Relaxed structures: CdGa4Bi4Te

Biaxial strain was applied to CdGa4Bi4Te in the (11-20) plane. Positive strain is tensile. Indices refer to the conventional cell of the ordered crystal (R3m). The atoms and the rest of the lattice relaxed, so that the only stress is the imposed one.

CdGa4Bi4Te (R3m), relaxed in HISS+SOC:
{"group": "R3m", "cell": {"a": 4.492, "c": 55.389}, "sites": [["Bi", "3a", 0, 0, 0.1447], ["Bi", "3a", 0, 0, 0.5441], ["Bi", "3a", 0, 0, 0.7456], ["Bi", "3a", 0, 0, 0.9434], ["Cd", "3a", 0, 0, 0.995], ["Ga", "3a", 0, 0, 0.1944], ["Ga", "3a", 0, 0, 0.3966], ["Ga", "3a", 0, 0, 0.5937], ["Ga", "3a", 0, 0, 0.7952], ["Te", "3a", 0, 0, 0.3485]]}

CdGa4Bi4Te (R3m), -1.5% biaxial strain in the (11-20) plane, relaxed in r2SCAN:
{"group": "Cm", "cell": {"a": 7.705, "b": 4.565, "c": 18.413, "beta": 98.02}, "sites": [["Bi", "2a", 0.0456, 0.5, 0.6316], ["Bi", "2a", 0.1463, 0, 0.4339], ["Bi", "2a", 0.2466, 0.5, 0.2367], ["Bi", "2a", 0.4454, 0.5, 0.8292], ["Cd", "2a", 0.492, 0.5, 0.9849], ["Ga", "2a", 0.0933, 0.5, 0.7814], ["Ga", "2a", 0.1932, 0, 0.5837], ["Ga", "2a", 0.2943, 0.5, 0.3865], ["Ga", "2a", 0.3952, 0, 0.1905], ["Te", "2a", 0.3493, 0, 0.0452]]}

CdGa4Bi4Te (R3m), -1.5% biaxial strain in the (11-20) plane, relaxed in PBEsol:
{"group": "Cm", "cell": {"a": 7.676, "b": 4.55, "c": 18.281, "beta": 98.05}, "sites": [["Bi", "2a", 0.0453, 0.5, 0.632], ["Bi", "2a", 0.146, 0, 0.4339], ["Bi", "2a", 0.2463, 0.5, 0.236], ["Bi", "2a", 0.4458, 0.5, 0.8297], ["Cd", "2a", 0.4924, 0.5, 0.9856], ["Ga", "2a", 0.094, 0.5, 0.7823], ["Ga", "2a", 0.1933, 0, 0.5841], ["Ga", "2a", 0.2941, 0.5, 0.3864], ["Ga", "2a", 0.3949, 0, 0.1899], ["Te", "2a", 0.3491, 0, 0.0439]]}

CdGa4Bi4Te (R3m), -1.5% biaxial strain in the (11-20) plane, relaxed in HSE06:
{"group": "Cm", "cell": {"a": 7.682, "b": 4.548, "c": 18.484, "beta": 97.96}, "sites": [["Bi", "2a", 0.047, 0.5, 0.6322], ["Bi", "2a", 0.147, 0, 0.4348], ["Bi", "2a", 0.2461, 0.5, 0.237], ["Bi", "2a", 0.4445, 0.5, 0.8294], ["Cd", "2a", 0.4904, 0.5, 0.9842], ["Ga", "2a", 0.0928, 0.5, 0.7815], ["Ga", "2a", 0.1954, 0, 0.5841], ["Ga", "2a", 0.2954, 0.5, 0.3862], ["Ga", "2a", 0.3947, 0, 0.1892], ["Te", "2a", 0.3478, 0, 0.045]]}

CdGa4Bi4Te (R3m), -1.5% biaxial strain in the (11-20) plane, relaxed in HISS+SOC:
{"group": "Cm", "cell": {"a": 7.665, "b": 4.529, "c": 18.358, "beta": 98.0}, "sites": [["Bi", "2a", 0.0452, 0.5, 0.6319], ["Bi", "2a", 0.1451, 0, 0.434], ["Bi", "2a", 0.2454, 0.5, 0.2366], ["Bi", "2a", 0.446, 0.5, 0.8296], ["Cd", "2a", 0.492, 0.5, 0.9851], ["Ga", "2a", 0.095, 0.5, 0.7814], ["Ga", "2a", 0.1944, 0, 0.5835], ["Ga", "2a", 0.2945, 0.5, 0.3862], ["Ga", "2a", 0.3947, 0, 0.1901], ["Te", "2a", 0.3488, 0, 0.0451]]}

CdGa4Bi4Te (R3m), +1.5% biaxial strain in the (11-20) plane, relaxed in r2SCAN:
{"group": "Cm", "cell": {"a": 7.94, "b": 4.471, "c": 18.974, "beta": 98.02}, "sites": [["Bi", "2a", 0.0424, 0.5, 0.6324], ["Bi", "2a", 0.1436, 0, 0.4347], ["Bi", "2a", 0.2449, 0.5, 0.2373], ["Bi", "2a", 0.4418, 0.5, 0.8299], ["Cd", "2a", 0.4971, 0.5, 0.9842], ["Ga", "2a", 0.0944, 0.5, 0.7807], ["Ga", "2a", 0.1952, 0, 0.583], ["Ga", "2a", 0.2962, 0.5, 0.3856], ["Ga", "2a", 0.3978, 0, 0.1896], ["Te", "2a", 0.3479, 0, 0.0463]]}

CdGa4Bi4Te (R3m), +1.5% biaxial strain in the (11-20) plane, relaxed in PBEsol:
{"group": "Cm", "cell": {"a": 7.91, "b": 4.45, "c": 18.838, "beta": 98.05}, "sites": [["Bi", "2a", 0.0583, 0, 0.1694], ["Bi", "2a", 0.2555, 0, 0.7632], ["Bi", "2a", 0.3564, 0.5, 0.5654], ["Bi", "2a", 0.4573, 0, 0.3671], ["Cd", "2a", 0.0028, 0, 0.0151], ["Ga", "2a", 0.1022, 0.5, 0.8111], ["Ga", "2a", 0.2034, 0, 0.6145], ["Ga", "2a", 0.3044, 0.5, 0.4169], ["Ga", "2a", 0.4054, 0, 0.2185], ["Te", "2a", 0.153, 0.5, 0.955]]}

CdGa4Bi4Te (R3m), +1.5% biaxial strain in the (11-20) plane, relaxed in HSE06:
{"group": "Cm", "cell": {"a": 7.916, "b": 4.472, "c": 19.047, "beta": 97.96}, "sites": [["Bi", "2a", 0.0581, 0, 0.1699], ["Bi", "2a", 0.2549, 0, 0.7625], ["Bi", "2a", 0.3558, 0.5, 0.5649], ["Bi", "2a", 0.4567, 0, 0.3673], ["Cd", "2a", 0.0038, 0, 0.0161], ["Ga", "2a", 0.1027, 0.5, 0.8112], ["Ga", "2a", 0.204, 0, 0.6145], ["Ga", "2a", 0.3045, 0.5, 0.4168], ["Ga", "2a", 0.4058, 0, 0.2193], ["Te", "2a", 0.1524, 0.5, 0.9538]]}

CdGa4Bi4Te (R3m), +1.5% biaxial strain in the (11-20) plane, relaxed in HISS+SOC:
{"group": "Cm", "cell": {"a": 7.898, "b": 4.465, "c": 18.917, "beta": 98.0}, "sites": [["Bi", "2a", 0.0441, 0.5, 0.6326], ["Bi", "2a", 0.1441, 0, 0.4344], ["Bi", "2a", 0.2453, 0.5, 0.2369], ["Bi", "2a", 0.4419, 0.5, 0.8304], ["Cd", "2a", 0.4967, 0.5, 0.9848], ["Ga", "2a", 0.0933, 0.5, 0.781], ["Ga", "2a", 0.1949, 0, 0.5829], ["Ga", "2a", 0.2956, 0.5, 0.3853], ["Ga", "2a", 0.3977, 0, 0.1894], ["Te", "2a", 0.3477, 0, 0.0459]]}

CdGa4Bi4Te (R3m), +3% biaxial strain in the (11-20) plane, relaxed in r2SCAN:
{"group": "Cm", "cell": {"a": 8.057, "b": 4.43, "c": 19.254, "beta": 98.02}, "sites": [["Bi", "2a", 0.0595, 0, 0.1698], ["Bi", "2a", 0.256, 0, 0.7625], ["Bi", "2a", 0.357, 0.5, 0.5649], ["Bi", "2a", 0.4582, 0, 0.3672], ["Cd", "2a", 0.0021, 0, 0.016], ["Ga", "2a", 0.1013, 0.5, 0.811], ["Ga", "2a", 0.2026, 0, 0.6148], ["Ga", "2a", 0.3033, 0.5, 0.4173], ["Ga", "2a", 0.4049, 0, 0.2195], ["Te", "2a", 0.1539, 0.5, 0.9534]]}

CdGa4Bi4Te (R3m), +3% biaxial strain in the (11-20) plane, relaxed in PBEsol:
{"group": "Cm", "cell": {"a": 8.027, "b": 4.392, "c": 19.116, "beta": 98.05}, "sites": [["Bi", "2a", 0.0413, 0.5, 0.6333], ["Bi", "2a", 0.1424, 0, 0.435], ["Bi", "2a", 0.2428, 0.5, 0.2372], ["Bi", "2a", 0.4401, 0.5, 0.8312], ["Cd", "2a", 0.4981, 0.5, 0.9846], ["Ga", "2a", 0.0965, 0.5, 0.781], ["Ga", "2a", 0.1975, 0, 0.5827], ["Ga", "2a", 0.2986, 0.5, 0.385], ["Ga", "2a", 0.399, 0, 0.1883], ["Te", "2a", 0.3449, 0, 0.0454]]}

CdGa4Bi4Te (R3m), +3% biaxial strain in the (11-20) plane, relaxed in HSE06:
{"group": "Cm", "cell": {"a": 8.033, "b": 4.443, "c": 19.328, "beta": 97.96}, "sites": [["Bi", "2a", 0.0592, 0, 0.1698], ["Bi", "2a", 0.2555, 0, 0.7624], ["Bi", "2a", 0.3567, 0.5, 0.565], ["Bi", "2a", 0.4576, 0, 0.3673], ["Cd", "2a", 0.0034, 0, 0.016], ["Ga", "2a", 0.1018, 0.5, 0.8109], ["Ga", "2a", 0.2029, 0, 0.6147], ["Ga", "2a", 0.3032, 0.5, 0.4175], ["Ga", "2a", 0.4049, 0, 0.2197], ["Te", "2a", 0.1538, 0.5, 0.9531]]}

CdGa4Bi4Te (R3m), +3% biaxial strain in the (11-20) plane, relaxed in HISS+SOC:
{"group": "Cm", "cell": {"a": 8.015, "b": 4.426, "c": 19.197, "beta": 98.0}, "sites": [["Bi", "2a", 0.0431, 0.5, 0.6331], ["Bi", "2a", 0.1432, 0, 0.4349], ["Bi", "2a", 0.2441, 0.5, 0.2372], ["Bi", "2a", 0.4409, 0.5, 0.8307], ["Cd", "2a", 0.4979, 0.5, 0.9845], ["Ga", "2a", 0.0946, 0.5, 0.7808], ["Ga", "2a", 0.196, 0, 0.5828], ["Ga", "2a", 0.2965, 0.5, 0.3848], ["Ga", "2a", 0.3984, 0, 0.1886], ["Te", "2a", 0.3464, 0, 0.0462]]}

CdGa4Bi4Te (R3m), +3% biaxial strain in the (11-20) plane, other dimensions held, relaxed in r2SCAN:
{"group": "Cm", "cell": {"a": 8.057, "b": 4.516, "c": 19.254, "beta": 98.02}, "sites": [["Bi", "2a", 0.0581, 0, 0.17], ["Bi", "2a", 0.2552, 0, 0.7628], ["Bi", "2a", 0.3563, 0.5, 0.5654], ["Bi", "2a", 0.4575, 0, 0.3675], ["Cd", "2a", 0.0028, 0, 0.0155], ["Ga", "2a", 0.1022, 0.5, 0.8106], ["Ga", "2a", 0.2038, 0, 0.6145], ["Ga", "2a", 0.3049, 0.5, 0.4171], ["Ga", "2a", 0.4057, 0, 0.2192], ["Te", "2a", 0.1523, 0.5, 0.9537]]}

CdGa4Bi4Te (R3m), +3% biaxial strain in the (11-20) plane, other dimensions held, relaxed in PBEsol:
{"group": "Cm", "cell": {"a": 8.027, "b": 4.499, "c": 19.116, "beta": 98.05}, "sites": [["Bi", "2a", 0.0582, 0, 0.1692], ["Bi", "2a", 0.2558, 0, 0.7633], ["Bi", "2a", 0.3564, 0.5, 0.5654], ["Bi", "2a", 0.4572, 0, 0.367], ["Cd", "2a", 0.003, 0, 0.0148], ["Ga", "2a", 0.1024, 0.5, 0.8114], ["Ga", "2a", 0.2033, 0, 0.6147], ["Ga", "2a", 0.3042, 0.5, 0.417], ["Ga", "2a", 0.4051, 0, 0.2184], ["Te", "2a", 0.1533, 0.5, 0.9551]]}

CdGa4Bi4Te (R3m), +3% biaxial strain in the (11-20) plane, other dimensions held, relaxed in HSE06:
{"group": "Cm", "cell": {"a": 8.033, "b": 4.503, "c": 19.328, "beta": 97.96}, "sites": [["Bi", "2a", 0.043, 0.5, 0.6327], ["Bi", "2a", 0.1438, 0, 0.435], ["Bi", "2a", 0.2448, 0.5, 0.2374], ["Bi", "2a", 0.4415, 0.5, 0.8301], ["Cd", "2a", 0.4957, 0.5, 0.9842], ["Ga", "2a", 0.0952, 0.5, 0.7807], ["Ga", "2a", 0.1964, 0, 0.583], ["Ga", "2a", 0.2967, 0.5, 0.3854], ["Ga", "2a", 0.3975, 0, 0.1887], ["Te", "2a", 0.3466, 0, 0.0464]]}

CdGa4Bi4Te (R3m), +3% biaxial strain in the (11-20) plane, other dimensions held, relaxed in HISS+SOC:
{"group": "Cm", "cell": {"a": 8.015, "b": 4.493, "c": 19.197, "beta": 98.0}, "sites": [["Bi", "2a", 0.0583, 0, 0.1692], ["Bi", "2a", 0.2554, 0, 0.7631], ["Bi", "2a", 0.356, 0.5, 0.5654], ["Bi", "2a", 0.4564, 0, 0.367], ["Cd", "2a", 0.0028, 0, 0.015], ["Ga", "2a", 0.1023, 0.5, 0.8115], ["Ga", "2a", 0.204, 0, 0.6151], ["Ga", "2a", 0.3047, 0.5, 0.4169], ["Ga", "2a", 0.4058, 0, 0.219], ["Te", "2a", 0.153, 0.5, 0.9542]]}
